Relaxed structures from a DFT study of an ordered monolayer of the phosphonic acid C11H25O3P (R-PO(OH)2 → RPO3H* + H*, R = undecyl, H* on a surface anion) on bare α-Al2O3(0001)

They can include metastable forms, forms that only their symmetry keeps from distorting, and reference structures, such as a clean host or a free molecule. Many lattices were held, and may come from another functional. Learned potentials proposed many of the starting structures, and made any amorphous part.

A slab (16 Al, 11 C, 25 H, 27 O and 1 P atoms), relaxed in rev-vdW-DF2 with the first 10 atoms held:
80
Lattice="2.6948 7.7793 0 -4.4914 1.5559 0 0 0 42" pbc="T T F"
Al -4.49 1.556 1
Al -0.897 4.668 1
O -1.574 0.59 1.137
O -3.192 2.625 1.137
O -0.621 3.009 1.137
O -2.472 5.258 1.137
O 0.401 5.737 1.137
O -1.519 7.677 1.137
Al -3.592 4.149 2.002
Al 0.001 7.261 2.002
Al -1.796 2.076 2.299
Al -2.692 6.742 2.302
O -0.217 1.621 3.293
O -2.192 3.665 3.292
O 0.616 4.049 3.294
O -1.109 6.295 3.304
O 1.401 6.781 3.3
O -0.281 8.712 3.312
Al -0.009 0.003 4.182
Al -0.895 4.666 4.189
Al -3.586 4.146 4.621
Al 0.007 7.272 4.653
O -1.362 0.478 5.527
O -3.374 2.512 5.493
O -0.6 3.222 5.491
O -2.27 5.143 5.464
O 0.226 5.646 5.524
O -1.542 7.885 5.526
Al -1.789 2.111 6.429
Al -2.712 6.676 6.402
Al -4.401 1.535 6.776
Al -0.872 4.683 6.826
O -2.036 3.579 7.62
O -1.336 6.274 7.646
H -0.589 6.916 7.623
O -2.889 1.097 7.658
O -0.386 1.542 7.727
O 0.665 4.251 7.663
O 1.529 6.842 7.88
Al -3.531 4.195 8.273
H 1.964 6.265 8.546
Al -1.624 0.753 8.881
O -3.575 3.843 10.028
O 2.303 7.868 10.08
O -2.378 1.594 10.307
P -3.651 2.401 10.618
H -0.596 2.74 12.106
C -3.813 2.55 12.408
H -2.699 5.113 12.36
H 0.04 0.143 12.697
C 0.077 2.333 12.879
H -2.824 2.383 12.866
H 0.034 5.201 12.904
C 1.144 3.369 13.236
C 0.544 4.682 13.738
H -2.124 7.409 13.652
H -0.544 2.148 13.773
H -2.693 4.499 14.023
H 0.542 7.5 14.091
C 1.57 5.614 14.383
H -0.245 4.458 14.484
C 0.957 6.905 14.929
H -4.374 1.787 15.085
H -2.415 6.63 15.207
H -1.903 1.798 15.457
H 0.093 6.652 15.574
C 1.943 7.761 15.724
H 0.448 2.445 16.108
C -1.362 1.275 16.27
H -1.456 4.039 16.554
H 2.354 7.166 16.563
C -0.325 2.224 16.871
H -2.13 1.031 17.029
H 0.905 4.73 17.182
C -0.914 3.541 17.38
H 0.208 1.715 17.697
C 0.145 4.488 17.945
H -1.674 3.327 18.154
H -0.298 5.436 18.289
H 0.671 4.031 18.8
